Relaxed surfaces of Tl2Sr2TiNb2O10 (Ccc2)

Miller indices refer to the conventional cell with roughly a = 5.6 Å, b = 31.0 Å, c = 5.6 Å. A slab's termination, or an adsorbate's site, needn't be the most stable one. Unless it was free, the lattice is the bulk crystal's, which may come from another functional.

A (010) slab (4 Nb, 20 O, 4 Sr, 2 Ti and 4 Tl atoms), relaxed in r2SCAN:
34
Lattice="5.5783 0 0 0 5.5873 0 0 0 28.4111" pbc="T T F"
Tl 1.381 0.124 7.683
Tl 4.198 2.918 7.683
O 1.761 2.576 8.351
O 3.818 5.37 8.351
O 0.21 0.966 10.125
O 5.368 3.759 10.125
Nb 1.403 2.702 10.158
Nb 4.175 5.496 10.158
O 2.942 1.321 10.563
O 2.637 4.115 10.563
O 1.162 2.553 12.267
Sr 4.186 2.724 12.316
O 4.417 5.347 12.267
Sr 1.393 5.518 12.316
O 2.808 1.204 14.056
O 2.771 3.997 14.056
Ti 1.395 2.726 14.206
Ti 4.184 5.52 14.206
O 5.56 1.204 14.355
O 0.019 3.997 14.355
O 1.628 2.553 16.144
Sr 4.182 2.724 16.095
O 3.951 5.347 16.144
Sr 1.397 5.518 16.095
O 5.426 1.321 17.848
O 0.152 4.115 17.848
O 2.579 0.966 18.286
Nb 1.386 2.702 18.253
O 2.999 3.759 18.286
Nb 4.192 5.496 18.253
O 1.029 2.576 20.061
O 4.55 5.37 20.061
Tl 1.408 0.124 20.728
Tl 4.17 2.918 20.728

A (111) slab (12 Nb, 60 O, 12 Sr, 6 Ti and 12 Tl atoms), relaxed in r2SCAN with the first 42 atoms held:
102
Lattice="7.8953 0 0 1.9706 15.8322 0 0 0 28.8058" pbc="T T F"
Sr 2.909 6.292 12.107
Sr 6.852 6.291 12.113
O 8.757 8.038 12.233
O 4.81 8.322 12.269
Sr 2.904 10.045 12.584
Sr 6.857 10.045 12.579
O 4.98 11.809 12.698
O 8.452 12.209 12.753
O 1.077 2.144 13.237
Tl 6.971 14.613 13.239
Tl 2.99 14.609 13.272
O 6.757 3.941 13.425
O 4.545 2.084 13.713
Nb 0.927 3.908 13.778
Nb 4.862 3.906 13.791
O 4.926 6.033 13.794
O 2.806 4.282 13.948
O 8.561 5.994 14.105
O 2.815 7.789 14.216
Ti 4.886 7.922 14.307
Ti 8.834 7.922 14.307
O 6.762 8.073 14.252
O 8.874 9.879 14.277
O 2.81 11.997 14.438
O 4.613 9.84 14.589
O 5.025 13.785 14.7
Nb 4.875 11.942 14.788
Nb 8.81 11.94 14.8
O 6.754 11.537 14.859
O 8.493 13.725 15.176
Tl 6.977 1.211 15.534
Tl 2.996 1.207 15.567
O 0.563 3.661 15.658
O 4.987 4.062 15.704
Sr 2.91 5.799 16.029
Sr 6.863 5.8 16.024
O 4.816 7.546 16.15
O 8.763 7.83 16.186
Sr 2.916 9.553 16.496
Sr 6.858 9.552 16.501
O 8.934 11.316 16.615
O 4.511 11.717 16.67
Tl 6.778 2.918 6.951
O 5.017 3.746 8.351
O 0.565 3.642 8.469
Tl 2.838 14.915 8.873
O 8.519 6.66 9.632
Nb 0.889 4.806 9.806
O 2.804 4.799 9.821
O 8.931 13.671 9.835
Nb 4.835 4.706 9.851
O 4.546 13.675 9.943
O 4.901 6.593 9.955
O 4.581 10.311 10.115
O 6.733 4.555 10.34
O 2.78 8.253 10.422
Ti 8.891 8.399 10.435
Ti 4.939 8.468 10.442
O 8.837 10.285 10.423
O 6.723 8.54 10.461
O 6.755 12.033 10.701
Nb 4.867 12.094 10.772
Nb 8.821 12.184 10.85
O 2.793 12.117 11.244
Tl 6.886 2.217 11.454
Tl 2.994 1.94 11.578
O 4.506 4.06 11.722
O 1.016 4.52 11.771
Tl 3.018 14.049 17.181
Tl 6.934 13.974 17.294
O 5.155 1.622 17.358
O 2.82 3.426 17.483
O 0.451 1.565 17.668
O 1.063 5.56 17.742
Nb 0.838 3.374 17.8
Nb 4.822 3.425 17.768
O 6.777 3.897 17.77
O 4.578 5.539 17.951
O 6.783 7.233 18.171
O 2.835 7.614 18.214
O 5.013 9.343 18.22
Ti 4.833 7.42 18.258
Ti 8.782 7.402 18.255
O 8.517 9.308 18.427
O 6.769 11.467 18.51
O 2.828 10.921 18.672
Nb 4.79 11.412 18.837
Nb 8.778 11.371 18.798
O 9.092 13.226 18.859
O 4.39 13.194 19.147
Tl 6.597 0.991 19.335
O 4.811 3.512 19.621
O 0.873 3.67 19.634
Sr 2.818 5.28 19.699
Sr 6.776 5.284 19.767
O 8.776 7.103 20.109
O 4.824 7.258 20.129
Sr 6.77 9.091 20.195
Sr 2.832 9.072 20.264
O 4.824 10.678 20.54
O 8.761 10.83 20.569
Tl 2.668 13.35 20.892

A (111) slab (20 Nb, 100 O, 20 Sr, 10 Ti and 20 Tl atoms), relaxed in r2SCAN with the first 42 atoms held:
170
Lattice="7.8953 0 0 1.9706 15.8322 0 0 0 36.6395" pbc="T T F"
Sr 2.91 5.799 16.029
Sr 6.863 5.8 16.024
O 4.816 7.546 16.15
O 8.763 7.83 16.186
Sr 2.916 9.553 16.496
Sr 6.858 9.552 16.501
O 8.934 11.316 16.615
O 4.511 11.717 16.67
O 5.031 1.652 17.154
Tl 3.029 14.121 17.156
Tl 6.944 14.116 17.189
O 2.816 3.449 17.342
O 0.604 1.592 17.63
Nb 0.921 3.414 17.707
Nb 4.881 3.416 17.695
O 0.985 5.541 17.711
O 6.76 3.79 17.865
O 4.619 5.501 18.022
O 6.769 7.297 18.133
Ti 0.945 7.43 18.223
Ti 4.892 7.43 18.223
O 2.821 7.581 18.169
O 4.933 9.387 18.194
O 6.764 11.505 18.354
O 8.567 9.348 18.506
O 8.979 13.293 18.616
Nb 4.869 11.448 18.717
Nb 8.829 11.45 18.705
O 2.812 11.045 18.776
O 4.552 13.233 19.093
Tl 3.036 0.719 19.45
Tl 6.95 0.715 19.484
O 4.517 3.168 19.575
O 1.045 3.57 19.62
Sr 2.922 5.308 19.941
Sr 6.864 5.307 19.946
O 8.77 7.054 20.067
O 4.822 7.338 20.103
Sr 2.917 9.06 20.418
Sr 6.87 9.061 20.413
O 4.993 10.824 20.532
O 8.465 11.224 20.587
Tl 6.764 2.974 6.947
O 5.007 3.738 8.381
O 0.558 3.657 8.479
Tl 2.829 14.743 8.618
O 8.489 6.675 9.607
O 8.953 13.535 9.685
Nb 0.882 4.825 9.811
O 2.793 4.84 9.83
O 4.512 13.57 9.798
Nb 4.831 4.704 9.881
O 4.909 6.596 10.01
O 4.546 10.331 10.067
O 6.729 4.569 10.359
O 2.773 8.257 10.401
Ti 8.889 8.386 10.421
Ti 4.938 8.473 10.442
O 6.716 8.594 10.447
O 8.857 10.304 10.417
O 6.744 12.045 10.745
Nb 4.836 12.066 10.746
Nb 8.789 12.16 10.829
O 2.783 12.155 11.322
Tl 6.869 2.207 11.46
Tl 3.003 1.82 11.61
O 4.486 4.02 11.716
O 1.009 4.549 11.782
Sr 2.915 6.275 12.144
Sr 6.847 6.33 12.145
O 8.746 8.038 12.203
O 4.797 8.378 12.253
Sr 2.896 10.019 12.627
Sr 6.866 10.068 12.63
O 4.962 11.823 12.712
O 8.44 12.295 12.774
Tl 2.922 14.206 13.012
O 1.094 2.155 13.219
Tl 6.943 14.484 13.175
O 6.745 3.944 13.433
O 4.541 2.058 13.685
Nb 0.919 3.905 13.749
O 4.911 6.057 13.741
Nb 4.826 3.877 13.783
O 2.815 4.295 13.946
O 8.58 6.025 14.082
O 2.818 7.814 14.224
O 8.856 9.883 14.248
Ti 4.88 7.917 14.337
Ti 8.826 7.918 14.339
O 6.764 8.062 14.256
O 2.802 11.992 14.465
O 4.636 9.835 14.581
O 5.032 13.788 14.678
Nb 4.867 11.951 14.783
Nb 8.783 11.96 14.81
O 6.759 11.546 14.886
O 8.5 13.759 15.132
Tl 6.988 1.197 15.53
Tl 2.974 1.17 15.602
O 0.571 3.686 15.636
O 4.985 4.071 15.682
O 1.111 1.146 21.085
Tl 6.96 13.647 21.082
Tl 3.012 13.615 21.152
O 6.772 2.921 21.315
O 4.509 1.073 21.499
Nb 0.933 2.909 21.644
Nb 4.849 2.892 21.652
O 2.828 3.318 21.743
O 4.966 5.027 21.667
O 0.663 4.993 21.926
O 2.83 6.785 22.033
Ti 0.933 6.934 22.147
Ti 4.88 6.938 22.149
O 6.776 7.102 22.07
O 8.915 8.893 22.155
O 2.825 11.026 22.333
O 4.612 8.863 22.411
O 6.776 10.54 22.644
O 5.06 12.808 22.578
Nb 4.876 10.959 22.653
Nb 8.79 10.985 22.665
O 8.461 12.778 22.979
Tl 6.922 0.287 23.423
Tl 2.969 0.332 23.471
O 0.719 2.667 23.521
O 4.931 2.946 23.55
Sr 2.881 4.798 23.822
Sr 6.828 4.783 23.826
O 4.826 6.603 23.97
O 0.876 6.796 23.995
Sr 2.875 8.598 24.297
Sr 6.83 8.589 24.292
O 8.87 10.438 24.486
O 4.676 10.706 24.526
Tl 6.866 13 25.067
Tl 2.974 13.12 25.08
O 5.166 0.63 25.329
O 2.835 2.438 25.428
O 0.461 0.593 25.559
O 6.792 2.921 25.591
O 1.074 4.572 25.593
Nb 0.847 2.404 25.701
Nb 4.83 2.444 25.675
O 4.593 4.557 25.731
O 6.791 6.254 25.973
O 2.844 6.636 26.018
Ti 0.876 6.429 26.062
Ti 4.825 6.447 26.065
O 5.025 8.36 26.068
O 8.535 8.34 26.209
O 6.782 10.473 26.434
O 2.84 9.954 26.462
Nb 4.792 10.428 26.695
Nb 8.777 10.411 26.659
O 9.117 12.251 26.774
O 4.393 12.214 26.99
Tl 8.607 15.811 27.239
O 4.849 2.603 27.517
O 0.862 2.716 27.525
Sr 2.832 4.338 27.53
Sr 6.783 4.344 27.608
O 0.881 6.157 27.924
O 4.828 6.252 27.935
Sr 6.779 8.117 28.002
Sr 2.828 8.086 28.072
O 4.798 9.688 28.395
O 8.806 9.809 28.412
Tl 2.714 12.318 28.792

A (111) slab (12 Nb, 60 O, 12 Sr, 6 Ti and 12 Tl atoms), relaxed in r2SCAN with the first 38 atoms held:
102
Lattice="7.8953 0 0 1.9706 15.8322 0 0 0 28.2869" pbc="T T F"
Sr 2.909 6.292 12.107
Sr 6.852 6.291 12.113
O 8.757 8.038 12.233
O 4.81 8.322 12.269
Sr 2.904 10.045 12.584
Sr 6.857 10.045 12.579
O 4.98 11.809 12.698
O 8.452 12.209 12.753
O 1.077 2.144 13.237
Tl 6.971 14.613 13.239
Tl 2.99 14.609 13.272
O 6.757 3.941 13.425
O 4.545 2.084 13.713
Nb 0.927 3.908 13.778
Nb 4.862 3.906 13.791
O 4.926 6.033 13.794
O 2.806 4.282 13.948
O 8.561 5.994 14.105
O 2.815 7.789 14.216
Ti 4.886 7.922 14.307
Ti 8.834 7.922 14.307
O 6.762 8.073 14.252
O 8.874 9.879 14.277
O 2.81 11.997 14.438
O 4.613 9.84 14.589
O 5.025 13.785 14.7
Nb 4.875 11.942 14.788
Nb 8.81 11.94 14.8
O 6.754 11.537 14.859
O 8.493 13.725 15.176
Tl 6.977 1.211 15.534
Tl 2.996 1.207 15.567
O 0.563 3.661 15.658
O 4.987 4.062 15.704
Sr 2.91 5.799 16.029
Sr 6.863 5.8 16.024
O 4.816 7.546 16.15
O 8.763 7.83 16.186
Tl 2.783 3.586 7.161
Tl 6.748 2.215 7.56
O 4.922 3.459 8.434
O 0.576 3.578 8.382
Tl 6.71 14.822 9.371
Tl 2.806 15.205 9.391
O 2.784 4.745 9.47
O 8.578 6.648 9.648
Nb 0.886 4.795 9.784
Nb 4.86 4.618 9.906
O 8.881 13.795 9.92
O 4.557 13.752 9.951
O 4.78 6.516 10.096
O 6.728 4.592 10.186
O 4.689 10.338 10.182
O 2.764 8.358 10.386
O 6.712 8.455 10.412
Ti 4.919 8.425 10.476
Ti 8.862 8.405 10.466
O 8.705 10.324 10.523
O 6.742 12.276 10.596
Nb 4.853 12.1 10.832
Nb 8.807 12.199 10.92
O 2.794 12.128 11.128
O 4.41 4.024 11.632
O 1.066 4.527 11.652
Tl 3.012 1.715 11.797
Tl 6.84 1.756 12.023
Sr 2.897 9.566 16.58
Sr 6.827 9.6 16.567
O 8.896 11.342 16.569
O 4.655 11.628 16.606
O 5.028 1.625 17.067
O 0.578 1.523 17.426
O 2.819 3.435 17.44
Tl 6.885 14.222 17.613
O 1.023 5.513 17.711
Nb 0.851 3.311 17.825
Nb 4.837 3.354 17.801
O 6.777 3.806 17.756
O 4.629 5.482 17.923
O 6.789 7.234 18.16
O 2.844 7.521 18.208
O 4.944 9.288 18.244
Ti 4.832 7.395 18.312
Ti 8.775 7.383 18.306
O 8.623 9.273 18.411
O 6.787 11.343 18.5
O 2.842 11.053 18.626
Nb 4.796 11.514 18.835
Nb 8.786 11.463 18.837
O 8.885 13.291 18.894
O 4.679 13.303 19.047
Tl 2.807 14.954 19.35
O 4.735 3.445 19.62
O 0.919 3.587 19.637
Sr 2.833 5.238 19.688
Sr 6.784 5.225 19.76
O 8.764 7.036 20.113
O 4.837 7.194 20.143
Sr 2.852 9.161 20.229
Sr 6.775 9.175 20.178
O 4.838 10.724 20.507
O 8.739 10.796 20.546

A (111) slab (20 Nb, 100 O, 20 Sr, 10 Ti and 20 Tl atoms), relaxed in r2SCAN with the first 38 atoms held:
170
Lattice="7.8953 0 0 1.9706 15.8322 0 0 0 36.1206" pbc="T T F"
Sr 2.91 5.799 16.029
Sr 6.863 5.8 16.024
O 4.816 7.546 16.15
O 8.763 7.83 16.186
Sr 2.916 9.553 16.496
Sr 6.858 9.552 16.501
O 8.934 11.316 16.615
O 4.511 11.717 16.67
O 5.031 1.652 17.154
Tl 3.029 14.121 17.156
Tl 6.944 14.116 17.189
O 2.816 3.449 17.342
O 0.604 1.592 17.63
Nb 0.921 3.414 17.707
Nb 4.881 3.416 17.695
O 0.985 5.541 17.711
O 6.76 3.79 17.865
O 4.619 5.501 18.022
O 6.769 7.297 18.133
Ti 0.945 7.43 18.223
Ti 4.892 7.43 18.223
O 2.821 7.581 18.169
O 4.933 9.387 18.194
O 6.764 11.505 18.354
O 8.567 9.348 18.506
O 8.979 13.293 18.616
Nb 4.869 11.448 18.717
Nb 8.829 11.45 18.705
O 2.812 11.045 18.776
O 4.552 13.233 19.093
Tl 3.036 0.719 19.45
Tl 6.95 0.715 19.484
O 4.517 3.168 19.575
O 1.045 3.57 19.62
Sr 2.922 5.308 19.941
Sr 6.864 5.307 19.946
O 8.77 7.054 20.067
O 4.822 7.338 20.103
Tl 6.716 2.418 7.249
Tl 2.726 2.714 7.7
O 0.454 3.62 8.389
O 5.006 3.553 8.383
Tl 2.777 15.185 9.147
Tl 6.696 14.702 9.315
O 2.749 4.528 9.459
O 0.878 6.733 9.463
Nb 0.864 4.885 9.712
Nb 4.832 4.759 9.803
O 4.556 6.631 9.849
O 4.42 13.71 9.832
O 8.964 13.76 9.826
O 4.845 10.358 9.967
O 6.704 4.886 10.104
O 6.69 8.329 10.348
O 8.497 10.345 10.315
Ti 4.909 8.464 10.37
Ti 8.857 8.457 10.364
O 2.745 8.575 10.372
O 6.711 12.476 10.505
Nb 4.82 12.082 10.7
Nb 8.787 12.161 10.801
O 2.765 11.934 11.001
Tl 2.966 1.862 11.58
Tl 6.802 2.045 11.65
O 4.467 4.221 11.574
O 1.013 4.669 11.601
Sr 2.894 6.356 12.118
Sr 6.837 6.366 12.149
O 8.738 8.084 12.137
O 4.784 8.357 12.178
Sr 2.888 10.009 12.639
Sr 6.838 10.017 12.613
O 4.963 11.785 12.558
O 8.447 12.147 12.642
O 1.024 2.22 13.02
Tl 6.891 14.511 13.238
O 6.744 4.018 13.281
O 4.612 2.123 13.4
Tl 2.844 14.414 13.4
Nb 0.886 3.94 13.716
Nb 4.812 3.92 13.745
O 4.891 6.074 13.716
O 2.808 4.297 13.806
O 8.596 6.024 14.012
O 2.818 7.829 14.201
O 6.766 8.044 14.227
O 8.835 9.867 14.236
Ti 4.861 7.897 14.367
Ti 8.807 7.922 14.373
O 2.807 11.923 14.403
O 4.66 9.843 14.526
O 4.979 13.739 14.577
O 6.756 11.552 14.807
Nb 4.829 11.904 14.836
Nb 8.774 11.884 14.844
O 8.559 13.719 14.923
O 0.573 3.673 15.525
O 4.996 4.04 15.586
Tl 6.951 1.114 15.734
Tl 2.905 1.094 15.988
Sr 2.9 9.082 20.548
Sr 6.867 9.068 20.547
O 4.995 10.852 20.476
O 8.55 11.184 20.52
O 1.113 1.164 20.919
O 4.478 1.068 21.317
O 6.771 2.863 21.262
Tl 6.894 13.715 21.291
Tl 2.957 13.612 21.427
O 4.97 4.979 21.637
Nb 4.853 2.848 21.717
Nb 0.922 2.877 21.71
O 2.828 3.289 21.755
O 0.647 4.926 21.906
O 2.836 6.75 22.02
O 6.787 7.045 22.067
Ti 0.924 6.902 22.216
Ti 4.876 6.887 22.206
O 8.903 8.848 22.187
O 4.656 8.836 22.389
O 2.845 10.949 22.36
O 6.802 10.545 22.616
O 5.028 12.77 22.62
Nb 4.857 10.93 22.755
Nb 8.781 10.973 22.773
O 8.547 12.775 22.899
O 0.714 2.597 23.528
O 4.979 2.847 23.561
Tl 6.881 0.124 23.811
Tl 2.905 0.177 23.854
Sr 2.887 4.729 23.93
Sr 6.844 4.719 23.946
O 4.832 6.565 23.977
O 0.895 6.725 24.007
Sr 2.886 8.565 24.428
Sr 6.83 8.587 24.412
O 8.866 10.424 24.538
O 4.753 10.584 24.559
O 4.947 0.566 25.36
O 0.775 0.513 25.533
O 2.859 2.521 25.463
O 0.996 4.513 25.622
Tl 6.836 13.185 25.623
O 6.816 2.738 25.652
O 4.723 4.505 25.73
Nb 0.886 2.335 25.806
Nb 4.853 2.366 25.796
O 6.812 6.28 26.02
O 2.865 6.493 26.051
O 4.945 8.29 26.115
Ti 0.894 6.391 26.154
Ti 4.849 6.4 26.155
O 8.674 8.279 26.214
O 2.866 10.053 26.524
O 6.81 10.299 26.459
Nb 8.807 10.447 26.765
Nb 4.818 10.468 26.77
O 8.891 12.271 26.897
O 4.726 12.271 26.986
Tl 2.844 13.89 27.404
O 4.8 2.614 27.608
O 0.931 2.671 27.606
Sr 2.869 4.298 27.595
Sr 6.812 4.277 27.66
O 0.892 6.099 27.98
O 4.846 6.175 27.99
Sr 6.81 8.138 28.048
Sr 2.864 8.118 28.106
O 4.849 9.66 28.429
O 8.777 9.706 28.449

A (001) slab (16 Nb, 80 O, 16 Sr, 8 Ti and 16 Tl atoms), relaxed in r2SCAN with the first 56 atoms held:
136
Lattice="11.1566 0 0 -2.7892 15.7087 0 0 0 26.4599" pbc="T T F"
O 1.173 5.916 11.732
O 6.751 5.916 11.732
O 1.616 9.793 11.732
O 7.195 9.793 11.732
O 1.734 1.988 11.754
O 7.312 1.988 11.754
O 1.055 13.721 11.754
O 6.634 13.721 11.754
Nb 1.403 3.806 11.872
Nb 6.982 3.806 11.872
Sr 4.187 5.963 11.893
Sr 9.766 5.963 11.893
Ti 1.395 7.854 11.897
Ti 6.973 7.854 11.897
Sr -1.398 9.746 11.893
Sr 4.18 9.746 11.893
Nb 1.386 11.903 11.872
Nb 6.964 11.903 11.872
Tl 4.207 1.349 12.034
Tl 9.786 1.349 12.034
Tl -1.418 14.36 12.034
Tl 4.16 14.36 12.034
O -0.195 3.795 12.954
O 5.383 3.795 12.954
O 2.984 11.914 12.954
O 8.563 11.914 12.954
O 2.772 7.711 13.173
O 8.35 7.711 13.173
O 0.017 7.997 13.173
O 5.596 7.997 13.173
O 2.645 4.198 13.287
O 8.223 4.198 13.287
O 0.144 11.51 13.287
O 5.723 11.51 13.287
O 3.845 1.988 14.547
O 9.423 1.988 14.547
O 4.406 5.916 14.526
O 9.984 5.916 14.526
O -1.616 9.793 14.526
O 3.962 9.793 14.526
O -1.055 13.721 14.547
O 4.523 13.721 14.547
Nb 4.175 3.806 14.666
Nb 9.753 3.806 14.666
Sr 1.391 5.963 14.687
Sr 6.969 5.963 14.687
Ti -1.395 7.854 14.69
Ti 4.184 7.854 14.69
Sr 1.398 9.746 14.687
Sr 6.977 9.746 14.687
Nb -1.386 11.903 14.666
Nb 4.192 11.903 14.666
Tl 1.371 1.349 14.828
Tl 6.949 1.349 14.828
Tl 1.418 14.36 14.828
Tl 6.997 14.36 14.828
Tl 8.159 2.813 6.438
Tl 5.787 12.895 6.438
O 3.537 3.976 7.814
O 8.302 4.75 7.792
O 5.644 10.958 7.792
O -0.748 11.733 7.814
O 9.918 2.567 8.086
O 4.319 6.746 8.124
O -1.53 8.963 8.124
O 4.028 13.142 8.086
O -0.582 5.943 8.52
O 3.371 9.765 8.52
Nb 9.715 4.148 8.961
Sr 1.835 5.634 8.956
Sr 6.638 5.91 9.05
Sr 7.308 9.799 9.05
Sr 0.954 10.075 8.956
Nb 4.231 11.561 8.961
Ti -1.286 7.589 9.134
Ti 4.075 8.12 9.134
Tl 1.081 1.175 9.194
Tl 1.708 14.533 9.194
O 3.81 1.445 9.292
Nb 4.137 3.234 9.312
Nb -1.348 12.475 9.312
O -1.021 14.263 9.292
O 5.813 3.865 10.019
O 8.133 11.843 10.019
O 0.261 3.925 10.099
O 2.528 11.783 10.099
O 8.352 7.561 10.188
O 5.594 8.148 10.188
O 2.806 7.58 10.316
O -0.017 8.129 10.316
O 3.021 4.171 10.531
O 8.58 4.239 10.48
O -0.232 11.538 10.531
O 5.365 11.47 10.48
O 0.34 3.64 15.646
O 5.925 3.64 15.638
O 2.45 12.069 15.646
O 8.021 12.069 15.638
O 2.8 7.763 15.919
O 8.368 7.759 15.908
O -0.011 7.946 15.919
O 5.578 7.949 15.908
O 3.016 4.179 16.062
O 8.591 4.177 16.057
O -0.227 11.529 16.062
O 5.354 11.531 16.057
Nb 1.138 3.937 17.407
Nb 6.72 3.936 17.403
O 1.408 5.804 17.425
O 6.985 5.803 17.422
O 1.381 9.905 17.425
O 6.961 9.906 17.422
Nb 1.651 11.772 17.407
Nb 7.226 11.773 17.403
Sr 4.108 6.125 17.68
Sr 9.691 6.132 17.672
Ti 1.395 7.854 17.693
Ti 6.973 7.854 17.684
Sr -1.319 9.584 17.68
Sr 4.255 9.577 17.672
O 2.105 2.645 18.238
O 7.693 2.65 18.237
O 0.685 13.064 18.238
O 6.253 13.058 18.237
O -0.439 3.918 18.346
O 5.14 3.908 18.338
O 3.229 11.79 18.346
O 8.806 11.8 18.338
O -0.019 7.83 18.697
O 5.559 7.829 18.687
O 2.808 7.878 18.697
O 8.387 7.88 18.687
Tl 4.138 1.888 19.158
Tl 9.706 1.936 19.239
Tl -1.348 13.821 19.158
Tl 4.24 13.773 19.239

A (100) slab (16 Nb, 80 O, 16 Sr, 8 Ti and 16 Tl atoms), relaxed in r2SCAN with the first 56 atoms held:
136
Lattice="5.5873 0 0 0 31.4173 0 0 0 26.9471" pbc="T T F"
O 5.378 1.988 11.74
O 2.585 29.429 11.74
O 5.357 9.793 11.857
O 2.563 21.625 11.857
Tl 2.865 1.349 12.103
Nb 5.496 3.806 12.07
Sr 2.724 5.963 12.083
Ti 5.521 7.854 12.079
Sr 2.724 9.746 12.075
Nb 5.496 11.903 12.088
Tl 2.865 14.36 12.055
Tl 0.071 17.057 12.055
Nb 2.703 19.514 12.088
Sr 5.518 21.672 12.075
Ti 2.728 23.563 12.079
Sr 5.518 25.454 12.083
Nb 2.703 27.612 12.07
Tl 0.071 30.069 12.103
O 5.357 5.916 12.301
O 2.563 25.501 12.301
O 5.378 13.721 12.418
O 2.585 17.697 12.418
O 3.785 3.795 13.278
O 1.324 11.51 13.329
O 4.118 19.907 13.329
O 0.991 27.623 13.278
O 1.21 7.997 13.456
O 4.003 7.997 13.491
O 1.21 23.42 13.491
O 4.003 23.42 13.456
O 4.118 11.51 13.618
O 1.324 19.907 13.618
O 0.991 3.795 13.669
O 3.785 27.623 13.669
O 2.585 13.721 14.529
O 5.378 17.697 14.529
O 2.563 5.916 14.646
O 5.357 25.501 14.646
Tl 0.071 1.349 14.844
Tl 2.865 30.069 14.844
Nb 2.703 3.806 14.877
Sr 5.518 5.963 14.864
Ti 2.728 7.854 14.868
Sr 5.518 9.746 14.872
Nb 2.703 11.903 14.859
Tl 0.071 14.36 14.892
Tl 2.865 17.057 14.892
Nb 5.496 19.514 14.859
Sr 2.724 21.672 14.872
Ti 5.521 23.563 14.868
Sr 2.724 25.454 14.864
Nb 5.496 27.612 14.877
O 2.563 9.793 15.09
O 5.357 21.625 15.09
O 2.585 1.988 15.207
O 5.378 29.429 15.207
O 4.404 4.037 8.068
O 1.61 27.38 8.068
O 4.354 7.86 8.193
O 1.56 23.557 8.193
O 4.46 11.616 8.294
O 1.666 19.802 8.294
O 2.13 13.127 8.389
O 4.923 18.29 8.389
O 2.068 2.541 8.708
O 4.861 28.876 8.708
Tl 5.459 1.667 8.817
O 2.36 5.984 8.81
O 5.153 25.433 8.81
Tl 2.666 29.75 8.817
Tl 5.575 13.93 8.931
Tl 2.781 17.487 8.931
Nb 2.918 4.094 9.101
O 2.462 9.743 9.14
O 5.255 21.675 9.14
Nb 0.124 27.323 9.101
Ti 2.952 7.827 9.199
Nb 2.897 11.72 9.205
Nb 0.103 19.697 9.205
Ti 0.158 23.591 9.199
Sr 5.548 5.92 9.324
Sr 5.584 9.728 9.34
Sr 2.79 21.689 9.34
Sr 2.755 25.498 9.324
O 0.976 11.795 10.512
O 3.77 19.622 10.512
O 1.122 7.749 10.615
O 3.915 23.669 10.615
O 3.978 4.238 10.675
O 3.893 7.718 10.744
O 1.1 23.699 10.744
O 1.184 27.179 10.675
O 1.228 4.244 10.767
O 4.021 27.174 10.767
O 3.721 11.931 10.927
O 0.928 19.486 10.927
O 0.928 11.931 16.02
O 3.721 19.486 16.02
O 4.021 4.244 16.18
O 1.1 7.718 16.203
O 3.893 23.699 16.203
O 1.228 27.174 16.18
O 1.184 4.238 16.272
O 3.915 7.749 16.333
O 1.122 23.669 16.333
O 3.978 27.179 16.272
O 3.77 11.795 16.435
O 0.976 19.622 16.435
Sr 2.755 5.92 17.623
Sr 2.79 9.728 17.607
Sr 5.584 21.689 17.607
Sr 5.548 25.498 17.623
Ti 0.158 7.827 17.748
Nb 0.103 11.72 17.742
Nb 2.897 19.697 17.742
Ti 2.952 23.591 17.748
Nb 0.124 4.094 17.846
O 5.255 9.743 17.807
O 2.462 21.675 17.807
Nb 2.918 27.323 17.846
Tl 2.781 13.93 18.016
Tl 5.575 17.487 18.016
Tl 2.666 1.667 18.13
O 5.153 5.984 18.137
O 2.36 25.433 18.137
Tl 5.459 29.75 18.13
O 4.861 2.541 18.239
O 2.068 28.876 18.239
O 4.923 13.127 18.558
O 2.13 18.29 18.558
O 1.666 11.616 18.653
O 4.46 19.802 18.653
O 1.56 7.86 18.754
O 4.354 23.557 18.754
O 1.61 4.037 18.879
O 4.404 27.38 18.879

A (110) slab (8 Nb, 40 O, 8 Sr, 4 Ti and 8 Tl atoms), relaxed in r2SCAN with the first 29 atoms held:
68
Lattice="5.5873 0 0 0 15.9543 0 0 0 27.7839" pbc="T T F"
Tl 2.865 1.568 11.607
O 0.991 12.252 11.866
Nb 5.496 3.992 12.005
O 3.785 12.184 12.25
Sr 2.724 6.114 12.394
O 5.357 6.03 12.601
Ti 5.521 7.977 12.721
O 5.357 9.924 12.842
Sr 2.724 9.84 13.048
O 3.785 3.77 13.192
Nb 5.496 11.962 13.438
O 0.991 3.702 13.577
Tl 2.865 14.387 13.835
O 1.21 7.877 14.102
O 4.003 7.871 14.136
O 5.378 13.694 14.081
Tl 0.071 1.088 14.307
O 1.324 11.358 14.591
O 2.585 1.654 14.776
Nb 2.703 3.502 14.768
O 2.563 5.62 14.91
O 4.118 11.308 14.875
Sr 5.518 5.628 15.133
Ti 2.728 7.49 15.467
Sr 5.518 9.351 15.802
O 2.563 9.359 16.025
O 4.118 3.671 16.059
Nb 2.703 11.477 16.167
O 2.585 13.325 16.159
O 4.406 4.976 8.09
Tl 5.466 2.487 8.44
O 2.067 3.397 8.423
O 4.36 8.696 8.909
Nb 2.924 4.827 9.117
O 2.36 6.744 9.184
O 4.469 12.36 9.611
Sr 5.551 6.564 9.676
Ti 2.953 8.475 9.883
O 2.182 13.879 10.013
O 2.453 10.387 10.161
Sr 5.585 10.325 10.364
Nb 2.917 12.318 10.543
O 3.984 4.679 10.694
Tl 0.025 14.485 10.743
O 1.225 4.643 10.789
O 1.12 8.152 11.268
O 5.306 2.243 11.426
O 3.888 8.091 11.39
O 1.243 3.702 16.236
Tl 0.05 13.818 16.659
O 1.103 7.126 16.757
O 3.918 7.13 16.888
O 0.924 11.312 17.317
Tl 2.693 0.805 17.513
Nb 0.139 3.251 17.727
O 3.779 11.094 17.692
O 4.889 1.646 17.834
Sr 2.773 5.083 17.823
O 5.159 5.067 18.342
Ti 0.169 6.939 18.297
Sr 2.8 8.837 18.489
O 5.263 8.82 18.699
O 1.61 3.031 18.753
Nb 0.108 10.766 18.98
O 1.576 6.794 19.287
Tl 2.78 12.883 19.659
O 1.682 10.519 19.845
O 4.903 11.959 20.061
